Relaxed surfaces of PtHg (P4/mmm)

Miller indices refer to the conventional cell with roughly a = 3.0 Å, c = 3.9 Å. A slab's termination, or an adsorbate's site, needn't be the most stable one. Unless it was free, the lattice is the bulk crystal's, which may come from another functional.

A (101) slab (4 Hg and 4 Pt atoms), relaxed in r2SCAN:
8
Lattice="3.0016 0 0 0 4.9257 0 0 0 21.3597" pbc="T T F"
Hg 1.501 2.253 6.845
Pt 0 4.669 7.254
Hg 1.501 0.641 9.465
Pt 0 3.06 9.546
Pt 0 1.304 11.814
Hg 1.501 3.723 11.895
Pt 0 4.621 14.106
Hg 1.501 2.111 14.515

A (101) slab with H added as an adsorbate (1 H, 16 Hg and 16 Pt atoms), relaxed in r2SCAN with the first 16 atoms held:
33
Lattice="6.0031 4.9257 0 -6.0031 4.9257 0 0 0 21.3597" pbc="T T F"
Hg -1.501 2.253 5.595
Hg 1.501 2.253 5.595
Hg -1.501 7.179 5.595
Hg 1.501 7.179 5.595
Pt -3.002 4.669 6.004
Pt 0 4.669 6.004
Pt 3.002 4.669 6.004
Pt 0 9.595 6.004
Hg -4.502 5.567 8.215
Hg -1.501 5.567 8.215
Hg 1.501 5.567 8.215
Hg 4.502 5.567 8.215
Pt -3.002 3.06 8.296
Pt 0 3.06 8.296
Pt 3.002 3.06 8.296
Pt 0 7.986 8.296
Pt 0.007 1.296 10.572
Hg -1.465 3.704 10.627
Hg 4.466 3.704 10.627
Pt -3.009 6.222 10.572
Pt 0.017 6.246 10.554
Pt 2.984 6.246 10.554
Hg -4.502 3.746 10.699
Hg 1.501 3.726 10.694
Pt -2.774 4.64 12.856
Pt 0.015 4.732 12.908
Pt 2.986 4.732 12.908
Pt -0.227 9.565 12.856
Hg 1.501 1.877 13.238
Hg -1.472 2.202 13.404
Hg -1.53 7.127 13.404
Hg 1.501 7.303 13.363
H 1.501 4.59 13.781

A (101) slab with H added as an adsorbate (1 H, 16 Hg and 16 Pt atoms), relaxed in r2SCAN with the first 16 atoms held:
33
Lattice="6.0031 4.9257 0 -6.0031 4.9257 0 0 0 21.3597" pbc="T T F"
Hg -1.501 2.253 5.595
Hg 1.501 2.253 5.595
Hg -1.501 7.179 5.595
Hg 1.501 7.179 5.595
Pt -3.002 4.669 6.004
Pt 0 4.669 6.004
Pt 3.002 4.669 6.004
Pt 0 9.595 6.004
Hg -4.502 5.567 8.215
Hg -1.501 5.567 8.215
Hg 1.501 5.567 8.215
Hg 4.502 5.567 8.215
Pt -3.002 3.06 8.296
Pt 0 3.06 8.296
Pt 3.002 3.06 8.296
Pt 0 7.986 8.296
Pt 0 1.224 10.586
Hg -1.492 3.675 10.637
Hg 1.492 3.675 10.637
Pt -2.987 6.215 10.58
Pt 0 6.212 10.567
Pt 2.987 6.215 10.58
Hg -4.512 3.721 10.66
Hg 4.512 3.721 10.66
Pt 0 4.595 12.841
Pt -2.948 4.589 12.854
Pt 2.948 4.589 12.854
Pt 0 9.472 13.002
Hg -1.494 2.064 13.276
Hg 1.494 2.064 13.276
Hg -1.52 7.003 13.25
Hg 1.52 7.003 13.25
H 0 9.297 14.555

A (101) slab with S added as an adsorbate (16 Hg, 16 Pt and 1 S atoms), relaxed in r2SCAN with the first 16 atoms held:
33
Lattice="6.0031 4.9257 0 -6.0031 4.9257 0 0 0 21.3597" pbc="T T F"
Hg -1.501 2.253 5.595
Hg 1.501 2.253 5.595
Hg -1.501 7.179 5.595
Hg 1.501 7.179 5.595
Pt -3.002 4.669 6.004
Pt 0 4.669 6.004
Pt 3.002 4.669 6.004
Pt 0 9.595 6.004
Hg -4.502 5.567 8.215
Hg -1.501 5.567 8.215
Hg 1.501 5.567 8.215
Hg 4.502 5.567 8.215
Pt -3.002 3.06 8.296
Pt 0 3.06 8.296
Pt 3.002 3.06 8.296
Pt 0 7.986 8.296
Pt 0.023 6.231 10.547
Pt 2.979 6.231 10.547
Pt -0.006 1.314 10.554
Hg -1.51 3.72 10.619
Hg 4.511 3.72 10.619
Pt -2.996 6.239 10.554
Hg -4.502 3.747 10.673
Hg 1.501 3.676 10.876
Pt -2.974 4.706 12.878
Pt -0.254 4.766 12.897
Pt 3.256 4.766 12.897
Pt -0.028 9.632 12.878
Hg 1.501 6.892 13.168
Hg -1.404 2.25 13.348
Hg -1.598 7.176 13.348
Hg 1.501 3.007 14.108
S -4.502 5.266 14.442

A (101) slab with S added as an adsorbate (16 Hg, 16 Pt and 1 S atoms), relaxed in r2SCAN with the first 16 atoms held:
33
Lattice="6.0031 4.9257 0 -6.0031 4.9257 0 0 0 21.3597" pbc="T T F"
Hg -1.501 2.253 5.595
Hg 1.501 2.253 5.595
Hg -1.501 7.179 5.595
Hg 1.501 7.179 5.595
Pt -3.002 4.669 6.004
Pt 0 4.669 6.004
Pt 3.002 4.669 6.004
Pt 0 9.595 6.004
Hg -4.502 5.567 8.215
Hg -1.501 5.567 8.215
Hg 1.501 5.567 8.215
Hg 4.502 5.567 8.215
Pt -3.002 3.06 8.296
Pt 0 3.06 8.296
Pt 3.002 3.06 8.296
Pt 0 7.986 8.296
Pt 0.011 1.277 10.583
Hg -1.452 3.712 10.595
Hg 4.454 3.712 10.595
Pt -3.013 6.202 10.583
Pt -0.015 6.202 10.577
Pt 3.016 6.202 10.577
Hg -4.502 3.718 10.656
Hg 1.501 3.652 10.789
Pt -2.82 4.522 12.846
Pt -0.182 9.448 12.846
Pt 0 4.698 12.971
Pt 3.001 4.698 12.971
Hg -1.404 2.114 13.192
Hg -1.598 7.039 13.192
Hg 1.501 7.179 13.26
Hg 1.501 1.446 13.898
S 1.501 3.917 14.531

A (101) slab (16 Hg and 16 Pt atoms), relaxed in r2SCAN with the first 16 atoms held:
32
Lattice="6.0031 4.9257 0 -6.0031 4.9257 0 0 0 21.3597" pbc="T T F"
Hg -1.501 2.253 5.595
Hg 1.501 2.253 5.595
Hg -1.501 7.179 5.595
Hg 1.501 7.179 5.595
Pt -3.002 4.669 6.004
Pt 0 4.669 6.004
Pt 3.002 4.669 6.004
Pt 0 9.595 6.004
Hg -4.502 5.567 8.215
Hg -1.501 5.567 8.215
Hg 1.501 5.567 8.215
Hg 4.502 5.567 8.215
Pt -3.002 3.06 8.296
Pt 0 3.06 8.296
Pt 3.002 3.06 8.296
Pt 0 7.986 8.296
Pt 0.002 6.233 10.537
Pt 2.999 6.233 10.537
Pt 0.022 1.375 10.573
Hg -4.502 3.73 10.587
Hg -1.503 3.731 10.645
Hg 4.504 3.731 10.645
Pt -3.024 6.301 10.573
Hg 1.501 3.744 11.007
Pt -3.13 4.679 12.778
Pt 0.129 9.605 12.778
Pt -0.382 4.977 12.893
Pt 3.384 4.977 12.893
Hg 1.501 7.096 13.216
Hg -1.068 2.278 13.412
Hg -1.934 7.204 13.412
Hg 1.501 3.574 14.304

A (111) slab (10 Hg and 10 Pt atoms), relaxed in r2SCAN with the first 6 atoms held:
20
Lattice="4.2449 0 0 0 8.8899 0 0 0 23.5442" pbc="T T F"
Hg 2.122 3.12 10.84
Hg 0 7.565 10.84
Pt 2.122 0.391 11.772
Pt 0 4.836 11.772
Hg 0 2.107 12.705
Hg 2.122 6.552 12.705
Hg 2.122 6.663 7.083
Hg 0 8.74 7.638
Hg 0 3.341 8.079
Pt 2.122 1.515 8.507
Pt 0 5.981 8.551
Pt 0 1.276 10.08
Pt 2.122 5.7 10.057
Pt 2.122 3.973 13.488
Pt 0 8.397 13.464
Pt 0 3.691 14.993
Pt 2.122 8.158 15.038
Hg 0 6.331 15.465
Hg 0 0.932 15.906
Hg 2.122 3.01 16.462

A (111) slab (10 Hg and 10 Pt atoms), relaxed in r2SCAN with the first 11 atoms held:
20
Lattice="4.2449 0 0 0 8.8899 0 0 0 23.5442" pbc="T T F"
Hg 2.122 6.663 5.833
Hg 0 8.74 6.388
Hg 0 3.341 6.829
Pt 2.122 1.515 7.257
Pt 0 5.981 7.301
Pt 0 1.276 8.83
Pt 2.122 5.7 8.807
Hg 2.122 3.12 9.59
Hg 0 7.565 9.59
Pt 2.122 0.391 10.522
Pt 0 4.836 10.522
Hg 0 2.17 11.56
Hg 2.122 6.631 11.593
Pt 2.122 4.034 12.225
Pt 0 8.461 12.242
Pt 0 3.885 13.746
Pt 2.122 8.336 13.845
Hg 0 6.504 14.356
Hg 0 1.1 14.685
Hg 2.122 3.206 15.228

A (111) slab with H added as an adsorbate (1 H, 20 Hg and 20 Pt atoms), relaxed in r2SCAN with the first 22 atoms held:
41
Lattice="8.4897 0 0 0 8.8899 0 0 0 23.5442" pbc="T T F"
Hg 2.122 6.663 5.833
Hg 6.367 6.663 5.833
Hg 0 8.74 6.388
Hg 4.245 8.74 6.388
Hg 0 3.341 6.829
Hg 4.245 3.341 6.829
Pt 2.122 1.515 7.257
Pt 6.367 1.515 7.257
Pt 0 5.981 7.301
Pt 4.245 5.981 7.301
Pt 0 1.276 8.83
Pt 4.245 1.276 8.83
Pt 2.122 5.7 8.807
Pt 6.367 5.7 8.807
Hg 2.122 3.12 9.59
Hg 6.367 3.12 9.59
Hg 0 7.565 9.59
Hg 4.245 7.565 9.59
Pt 2.122 0.391 10.522
Pt 6.367 0.391 10.522
Pt 0 4.836 10.522
Pt 4.245 4.836 10.522
Hg 4.108 2.19 11.51
Hg 6.306 6.548 11.535
Hg 2.275 6.632 11.522
Hg 0.042 2.112 11.557
Pt 8.446 8.385 12.216
Pt 6.429 3.929 12.251
Pt 4.378 8.52 12.387
Pt 1.82 4.138 12.48
Pt 4.23 3.821 13.738
Pt 2.102 8.264 13.769
Hg 5.898 1.553 13.909
H 2.766 4.652 13.858
Hg 0.347 6.041 13.939
Pt 6.544 7.752 13.99
Pt 8.257 3.232 14.081
Hg 2.372 2.022 14.505
Hg 4.08 6.763 14.732
Hg 8.433 0.544 15.043
Hg 6.345 4.999 15.015

A (111) slab with H added as an adsorbate (1 H, 20 Hg and 20 Pt atoms), relaxed in r2SCAN with the first 22 atoms held:
41
Lattice="8.4897 0 0 0 8.8899 0 0 0 23.5442" pbc="T T F"
Hg 2.122 6.663 5.833
Hg 6.367 6.663 5.833
Hg 0 8.74 6.388
Hg 4.245 8.74 6.388
Hg 0 3.341 6.829
Hg 4.245 3.341 6.829
Pt 2.122 1.515 7.257
Pt 6.367 1.515 7.257
Pt 0 5.981 7.301
Pt 4.245 5.981 7.301
Pt 0 1.276 8.83
Pt 4.245 1.276 8.83
Pt 2.122 5.7 8.807
Pt 6.367 5.7 8.807
Hg 2.122 3.12 9.59
Hg 6.367 3.12 9.59
Hg 0 7.565 9.59
Hg 4.245 7.565 9.59
Pt 2.122 0.391 10.522
Pt 6.367 0.391 10.522
Pt 0 4.836 10.522
Pt 4.245 4.836 10.522
Hg 2.188 6.592 11.519
Hg 4.269 2.149 11.563
Hg 8.449 2.078 11.585
Hg 6.355 6.643 11.564
H 0.48 4.603 12.187
Pt 2.145 3.971 12.258
Pt 6.351 4.042 12.264
Pt 0.08 8.352 12.288
Pt 4.206 8.427 12.291
Pt 6.391 8.538 13.812
Pt 4.235 3.746 13.855
Pt 8.474 3.699 13.9
Pt 2.138 7.772 14.001
Hg 4.694 6.42 14.341
Hg 8.032 6.401 14.398
Hg 0.549 1.058 14.605
Hg 3.62 1.132 14.573
Hg 6.337 2.308 14.795
Hg 2.117 5.037 15.001

A (111) slab with H added as an adsorbate (1 H, 20 Hg and 20 Pt atoms), relaxed in r2SCAN with the first 22 atoms held:
41
Lattice="8.4897 0 0 0 8.8899 0 0 0 23.5442" pbc="T T F"
Hg 2.122 6.663 5.833
Hg 6.367 6.663 5.833
Hg 0 8.74 6.388
Hg 4.245 8.74 6.388
Hg 0 3.341 6.829
Hg 4.245 3.341 6.829
Pt 2.122 1.515 7.257
Pt 6.367 1.515 7.257
Pt 0 5.981 7.301
Pt 4.245 5.981 7.301
Pt 0 1.276 8.83
Pt 4.245 1.276 8.83
Pt 2.122 5.7 8.807
Pt 6.367 5.7 8.807
Hg 2.122 3.12 9.59
Hg 6.367 3.12 9.59
Hg 0 7.565 9.59
Hg 4.245 7.565 9.59
Pt 2.122 0.391 10.522
Pt 6.367 0.391 10.522
Pt 0 4.836 10.522
Pt 4.245 4.836 10.522
Hg 8.416 2.022 11.518
Hg 6.341 6.621 11.47
Hg 4.404 2.271 11.768
Hg 2.122 6.644 11.77
Pt 2.081 3.973 12.223
Pt 4.179 8.503 12.241
Pt 6.582 3.989 12.266
Pt 8.442 8.288 12.55
Pt 2.094 1.276 13.193
Pt 4.341 5.146 13.223
H 1.268 8.721 13.596
Pt 0.182 3.256 14
Hg 8.279 5.91 13.973
Pt 6.072 7.633 13.967
Hg 7.371 0.979 14.614
Hg 4.202 0.69 14.905
Hg 2.785 3.483 14.955
Hg 5.958 3.574 14.957
Hg 3.962 6.602 15.445

A (111) slab (20 Hg and 20 Pt atoms), relaxed in r2SCAN with the first 22 atoms held:
40
Lattice="8.4897 0 0 0 8.8899 0 0 0 23.5442" pbc="T T F"
Hg 2.122 6.663 5.833
Hg 6.367 6.663 5.833
Hg 0 8.74 6.388
Hg 4.245 8.74 6.388
Hg 0 3.341 6.829
Hg 4.245 3.341 6.829
Pt 2.122 1.515 7.257
Pt 6.367 1.515 7.257
Pt 0 5.981 7.301
Pt 4.245 5.981 7.301
Pt 0 1.276 8.83
Pt 4.245 1.276 8.83
Pt 2.122 5.7 8.807
Pt 6.367 5.7 8.807
Hg 2.122 3.12 9.59
Hg 6.367 3.12 9.59
Hg 0 7.565 9.59
Hg 4.245 7.565 9.59
Pt 2.122 0.391 10.522
Pt 6.367 0.391 10.522
Pt 0 4.836 10.522
Pt 4.245 4.836 10.522
Hg 2.163 6.578 11.518
Hg 4.223 2.137 11.636
Hg 0.082 2.065 11.705
Hg 6.285 6.609 11.747
Pt 2.079 3.994 12.32
Pt 0.012 8.276 12.287
Pt 4.218 8.399 12.256
Pt 7.225 4.282 12.726
Pt 4.666 4.35 13.122
Pt 6.385 0.616 13.267
Pt 2.132 8.124 13.876
Hg 0.423 6.019 14.124
Pt 0.418 3.278 14.408
Hg 4.139 6.46 14.601
Hg 6.192 2.868 14.924
Hg 4.253 0.544 15.026
Hg 0.12 0.636 14.961
Hg 2.994 3.221 15.005

A (111) slab with S added as an adsorbate (20 Hg, 20 Pt and 1 S atoms), relaxed in r2SCAN with the first 22 atoms held:
41
Lattice="8.4897 0 0 0 8.8899 0 0 0 23.5442" pbc="T T F"
Hg 2.122 6.663 5.833
Hg 6.367 6.663 5.833
Hg 0 8.74 6.388
Hg 4.245 8.74 6.388
Hg 0 3.341 6.829
Hg 4.245 3.341 6.829
Pt 2.122 1.515 7.257
Pt 6.367 1.515 7.257
Pt 0 5.981 7.301
Pt 4.245 5.981 7.301
Pt 0 1.276 8.83
Pt 4.245 1.276 8.83
Pt 2.122 5.7 8.807
Pt 6.367 5.7 8.807
Hg 2.122 3.12 9.59
Hg 6.367 3.12 9.59
Hg 0 7.565 9.59
Hg 4.245 7.565 9.59
Pt 2.122 0.391 10.522
Pt 6.367 0.391 10.522
Pt 0 4.836 10.522
Pt 4.245 4.836 10.522
Hg 4.267 2.205 11.59
Hg 8.468 2.205 11.59
Hg 2.122 6.466 11.607
Hg 6.367 6.645 11.579
Pt 6.367 4.042 12.151
Pt 0.084 8.464 12.209
Pt 4.161 8.464 12.209
Pt 2.122 3.846 12.457
Pt 6.367 8.456 13.668
Pt 4.437 3.971 13.933
Pt 8.297 3.971 13.933
Pt 2.122 8.019 13.893
Hg 0.676 1.392 14.445
Hg 3.568 1.392 14.445
Hg 4.5 6.7 14.531
Hg 8.234 6.7 14.531
Hg 2.122 5.054 14.995
Hg 6.367 1.645 15.224
S 6.367 4.117 15.334

A (111) slab with S added as an adsorbate (20 Hg, 20 Pt and 1 S atoms), relaxed in r2SCAN with the first 22 atoms held:
41
Lattice="8.4897 0 0 0 8.8899 0 0 0 23.5442" pbc="T T F"
Hg 2.122 6.663 5.833
Hg 6.367 6.663 5.833
Hg 0 8.74 6.388
Hg 4.245 8.74 6.388
Hg 0 3.341 6.829
Hg 4.245 3.341 6.829
Pt 2.122 1.515 7.257
Pt 6.367 1.515 7.257
Pt 0 5.981 7.301
Pt 4.245 5.981 7.301
Pt 0 1.276 8.83
Pt 4.245 1.276 8.83
Pt 2.122 5.7 8.807
Pt 6.367 5.7 8.807
Hg 2.122 3.12 9.59
Hg 6.367 3.12 9.59
Hg 0 7.565 9.59
Hg 4.245 7.565 9.59
Pt 2.122 0.391 10.522
Pt 6.367 0.391 10.522
Pt 0 4.836 10.522
Pt 4.245 4.836 10.522
Hg 0.029 2.16 11.565
Hg 4.216 2.16 11.565
Hg 2.122 6.648 11.647
Hg 6.367 6.566 11.575
Pt 2.122 4.046 12.21
Pt 6.367 3.961 12.201
Pt 4.318 8.401 12.254
Pt 8.417 8.401 12.254
Pt 2.122 0.305 13.416
Pt 4.255 3.923 13.756
Pt 8.48 3.923 13.756
Pt 6.367 8.014 13.962
Hg 4.839 1.341 14.522
Hg 7.895 1.341 14.522
Hg 0.295 6.558 14.537
Hg 3.95 6.558 14.537
Hg 6.367 5.077 14.968
Hg 2.122 3.021 15.101
S 2.122 8.121 15.405

A (111) slab with S added as an adsorbate (20 Hg, 20 Pt and 1 S atoms), relaxed in r2SCAN with the first 22 atoms held:
41
Lattice="8.4897 0 0 0 8.8899 0 0 0 23.5442" pbc="T T F"
Hg 2.122 6.663 5.833
Hg 6.367 6.663 5.833
Hg 0 8.74 6.388
Hg 4.245 8.74 6.388
Hg 0 3.341 6.829
Hg 4.245 3.341 6.829
Pt 2.122 1.515 7.257
Pt 6.367 1.515 7.257
Pt 0 5.981 7.301
Pt 4.245 5.981 7.301
Pt 0 1.276 8.83
Pt 4.245 1.276 8.83
Pt 2.122 5.7 8.807
Pt 6.367 5.7 8.807
Hg 2.122 3.12 9.59
Hg 6.367 3.12 9.59
Hg 0 7.565 9.59
Hg 4.245 7.565 9.59
Pt 2.122 0.391 10.522
Pt 6.367 0.391 10.522
Pt 0 4.836 10.522
Pt 4.245 4.836 10.522
Hg 2.122 6.554 11.523
Hg 4.263 2.158 11.609
Hg 8.471 2.158 11.609
Hg 6.367 6.686 11.562
Pt 2.122 3.953 12.206
Pt 6.367 4.08 12.189
Pt 0.126 8.434 12.28
Pt 4.119 8.434 12.28
Pt 6.367 8.779 13.649
Pt 4.249 3.996 13.737
Pt 8.486 3.996 13.737
Pt 2.122 7.781 13.951
Hg 4.785 6.6 14.384
Hg 7.95 6.6 14.384
Hg 0.077 1.276 14.687
Hg 4.168 1.276 14.687
Hg 2.122 5.052 15.011
Hg 6.367 3.106 15.103
S 2.122 0.241 15.789

A (111) slab (20 Hg and 20 Pt atoms), relaxed in r2SCAN with the first 22 atoms held:
40
Lattice="8.4897 0 0 0 8.8899 0 0 0 23.5442" pbc="T T F"
Hg 2.122 6.663 5.833
Hg 6.367 6.663 5.833
Hg 0 8.74 6.388
Hg 4.245 8.74 6.388
Hg 0 3.341 6.829
Hg 4.245 3.341 6.829
Pt 2.122 1.515 7.257
Pt 6.367 1.515 7.257
Pt 0 5.981 7.301
Pt 4.245 5.981 7.301
Pt 0 1.276 8.83
Pt 4.245 1.276 8.83
Pt 2.122 5.7 8.807
Pt 6.367 5.7 8.807
Hg 2.122 3.12 9.59
Hg 6.367 3.12 9.59
Hg 0 7.565 9.59
Hg 4.245 7.565 9.59
Pt 2.122 0.391 10.522
Pt 6.367 0.391 10.522
Pt 0 4.836 10.522
Pt 4.245 4.836 10.522
Hg 2.122 6.562 11.53
Hg 6.367 6.646 11.541
Hg 4.268 2.161 11.559
Hg 8.467 2.161 11.559
Pt 2.122 3.956 12.238
Pt 6.367 4.059 12.265
Pt 0.06 8.428 12.263
Pt 4.185 8.428 12.263
Pt 6.367 8.574 13.779
Pt 0.016 3.765 13.853
Pt 4.229 3.765 13.853
Pt 2.122 7.827 13.971
Hg 4.694 6.442 14.297
Hg 8.04 6.442 14.297
Hg 0.58 1.138 14.562
Hg 3.665 1.138 14.562
Hg 6.367 2.361 14.766
Hg 2.122 5.09 14.948

A (111) slab with H added as an adsorbate (1 H, 20 Hg and 20 Pt atoms), relaxed in r2SCAN with the first 22 atoms held:
41
Lattice="8.4897 0 0 0 8.8899 0 0 0 23.5442" pbc="T T F"
Hg 2.122 6.663 5.833
Hg 6.367 6.663 5.833
Hg 0 8.74 6.388
Hg 4.245 8.74 6.388
Hg 0 3.341 6.829
Hg 4.245 3.341 6.829
Pt 2.122 1.515 7.257
Pt 6.367 1.515 7.257
Pt 0 5.981 7.301
Pt 4.245 5.981 7.301
Pt 0 1.276 8.83
Pt 4.245 1.276 8.83
Pt 2.122 5.7 8.807
Pt 6.367 5.7 8.807
Hg 2.122 3.12 9.59
Hg 6.367 3.12 9.59
Hg 0 7.565 9.59
Hg 4.245 7.565 9.59
Pt 2.122 0.391 10.522
Pt 6.367 0.391 10.522
Pt 0 4.836 10.522
Pt 4.245 4.836 10.522
Hg 8.326 2.191 11.542
Hg 2.085 6.564 11.517
Hg 6.514 6.658 11.539
Hg 4.285 2.086 11.568
Pt 2.182 3.945 12.208
Pt 4.274 8.338 12.254
Pt 6.206 4.097 12.381
Pt 0.169 8.526 12.385
Pt 0.012 3.88 13.737
Hg 1.613 1.593 13.947
Hg 4.687 6.039 13.874
Pt 6.429 8.419 13.873
Pt 4.069 3.333 14.005
Pt 2.298 7.76 13.97
Hg 8.25 6.505 14.416
Hg 6.563 2.28 14.635
Hg 4.152 0.641 14.974
Hg 2.171 5.034 15.003
H 7.171 8.636 15.245

A (111) slab with H added as an adsorbate (1 H, 20 Hg and 20 Pt atoms), relaxed in r2SCAN with the first 22 atoms held:
41
Lattice="8.4897 0 0 0 8.8899 0 0 0 23.5442" pbc="T T F"
Hg 2.122 6.663 5.833
Hg 6.367 6.663 5.833
Hg 0 8.74 6.388
Hg 4.245 8.74 6.388
Hg 0 3.341 6.829
Hg 4.245 3.341 6.829
Pt 2.122 1.515 7.257
Pt 6.367 1.515 7.257
Pt 0 5.981 7.301
Pt 4.245 5.981 7.301
Pt 0 1.276 8.83
Pt 4.245 1.276 8.83
Pt 2.122 5.7 8.807
Pt 6.367 5.7 8.807
Hg 2.122 3.12 9.59
Hg 6.367 3.12 9.59
Hg 0 7.565 9.59
Hg 4.245 7.565 9.59
Pt 2.122 0.391 10.522
Pt 6.367 0.391 10.522
Pt 0 4.836 10.522
Pt 4.245 4.836 10.522
Hg 8.313 2.199 11.549
Hg 2.062 6.576 11.547
Hg 6.502 6.614 11.473
Hg 4.31 2.112 11.567
Pt 2.18 3.96 12.212
Pt 4.19 8.382 12.241
Pt 6.217 4.078 12.401
Pt 0.278 8.599 12.482
Pt 0.029 3.861 13.748
Pt 6.375 8.185 13.709
H 7.748 0.27 13.809
Hg 4.672 5.99 13.868
Hg 1.743 1.606 13.971
Pt 4.026 3.304 14.027
Pt 2.371 7.732 14.067
Hg 8.287 6.512 14.53
Hg 4.363 0.625 14.968
Hg 6.491 2.676 14.984
Hg 2.169 5.013 15.068

A (111) slab (20 Hg and 20 Pt atoms), relaxed in r2SCAN with the first 22 atoms held:
40
Lattice="8.4897 0 0 0 8.8899 0 0 0 23.5442" pbc="T T F"
Hg 2.122 6.663 5.833
Hg 6.367 6.663 5.833
Hg 0 8.74 6.388
Hg 4.245 8.74 6.388
Hg 0 3.341 6.829
Hg 4.245 3.341 6.829
Pt 2.122 1.515 7.257
Pt 6.367 1.515 7.257
Pt 0 5.981 7.301
Pt 4.245 5.981 7.301
Pt 0 1.276 8.83
Pt 4.245 1.276 8.83
Pt 2.122 5.7 8.807
Pt 6.367 5.7 8.807
Hg 2.122 3.12 9.59
Hg 6.367 3.12 9.59
Hg 0 7.565 9.59
Hg 4.245 7.565 9.59
Pt 2.122 0.391 10.522
Pt 6.367 0.391 10.522
Pt 0 4.836 10.522
Pt 4.245 4.836 10.522
Hg 8.344 2.191 11.537
Hg 2.082 6.56 11.528
Hg 6.513 6.638 11.525
Hg 4.283 2.112 11.553
Pt 2.162 3.939 12.22
Pt 4.214 8.375 12.223
Pt 6.204 4.086 12.39
Pt 0.148 8.52 12.389
Pt 8.483 3.902 13.755
Pt 6.371 8.357 13.771
Hg 4.739 6.053 13.948
Hg 1.61 1.606 13.973
Pt 4.081 3.336 14.003
Pt 2.276 7.783 13.982
Hg 8.238 6.596 14.537
Hg 6.605 2.167 14.56
Hg 4.182 0.613 14.961
Hg 2.174 5.06 14.953

A (111) slab with S added as an adsorbate (20 Hg, 20 Pt and 1 S atoms), relaxed in r2SCAN with the first 22 atoms held:
41
Lattice="8.4897 0 0 0 8.8899 0 0 0 23.5442" pbc="T T F"
Hg 2.122 6.663 5.833
Hg 6.367 6.663 5.833
Hg 0 8.74 6.388
Hg 4.245 8.74 6.388
Hg 0 3.341 6.829
Hg 4.245 3.341 6.829
Pt 2.122 1.515 7.257
Pt 6.367 1.515 7.257
Pt 0 5.981 7.301
Pt 4.245 5.981 7.301
Pt 0 1.276 8.83
Pt 4.245 1.276 8.83
Pt 2.122 5.7 8.807
Pt 6.367 5.7 8.807
Hg 2.122 3.12 9.59
Hg 6.367 3.12 9.59
Hg 0 7.565 9.59
Hg 4.245 7.565 9.59
Pt 2.122 0.391 10.522
Pt 6.367 0.391 10.522
Pt 0 4.836 10.522
Pt 4.245 4.836 10.522
Hg 6.388 6.525 11.478
Hg 2.097 6.551 11.504
Hg 8.239 2.224 11.602
Hg 4.52 2.256 11.654
Pt 2.177 3.942 12.219
Pt 4.176 8.479 12.222
Pt 0.052 8.426 12.319
Pt 6.448 4.081 12.834
Hg 1.979 1.268 13.278
Pt 6.331 8.111 13.737
Hg 4.496 5.828 13.814
Hg 8.238 6.08 14
Pt 2.246 7.572 14.025
Pt 0.335 3.4 14.131
Pt 3.9 3.157 14.223
Hg 6.554 1.883 14.516
Hg 4.21 0.255 15.138
S 2.075 3.18 15.673
Hg 2.148 5.698 15.848

A (111) slab (20 Hg and 20 Pt atoms), relaxed in r2SCAN with the first 22 atoms held:
40
Lattice="8.4897 0 0 0 8.8899 0 0 0 23.5442" pbc="T T F"
Hg 2.122 6.663 5.833
Hg 6.367 6.663 5.833
Hg 0 8.74 6.388
Hg 4.245 8.74 6.388
Hg 0 3.341 6.829
Hg 4.245 3.341 6.829
Pt 2.122 1.515 7.257
Pt 6.367 1.515 7.257
Pt 0 5.981 7.301
Pt 4.245 5.981 7.301
Pt 0 1.276 8.83
Pt 4.245 1.276 8.83
Pt 2.122 5.7 8.807
Pt 6.367 5.7 8.807
Hg 2.122 3.12 9.59
Hg 6.367 3.12 9.59
Hg 0 7.565 9.59
Hg 4.245 7.565 9.59
Pt 2.122 0.391 10.522
Pt 6.367 0.391 10.522
Pt 0 4.836 10.522
Pt 4.245 4.836 10.522
Hg 2.09 6.585 11.547
Hg 6.444 6.646 11.518
Hg 4.279 2.105 11.567
Hg 8.409 2.211 11.559
Pt 2.193 3.965 12.218
Pt 4.199 8.368 12.248
Pt 6.267 4.066 12.317
Pt 0.055 8.518 12.287
Pt 0.016 4.076 13.747
Pt 6.358 8.398 13.791
Pt 2.143 8.062 13.908
Pt 4.168 3.429 13.985
Hg 1.591 1.85 14.163
Hg 5.149 5.986 14.222
Hg 6.692 2.2 14.5
Hg 2.332 5.355 14.726
Hg 8.278 6.74 14.665
Hg 4.188 0.696 14.933
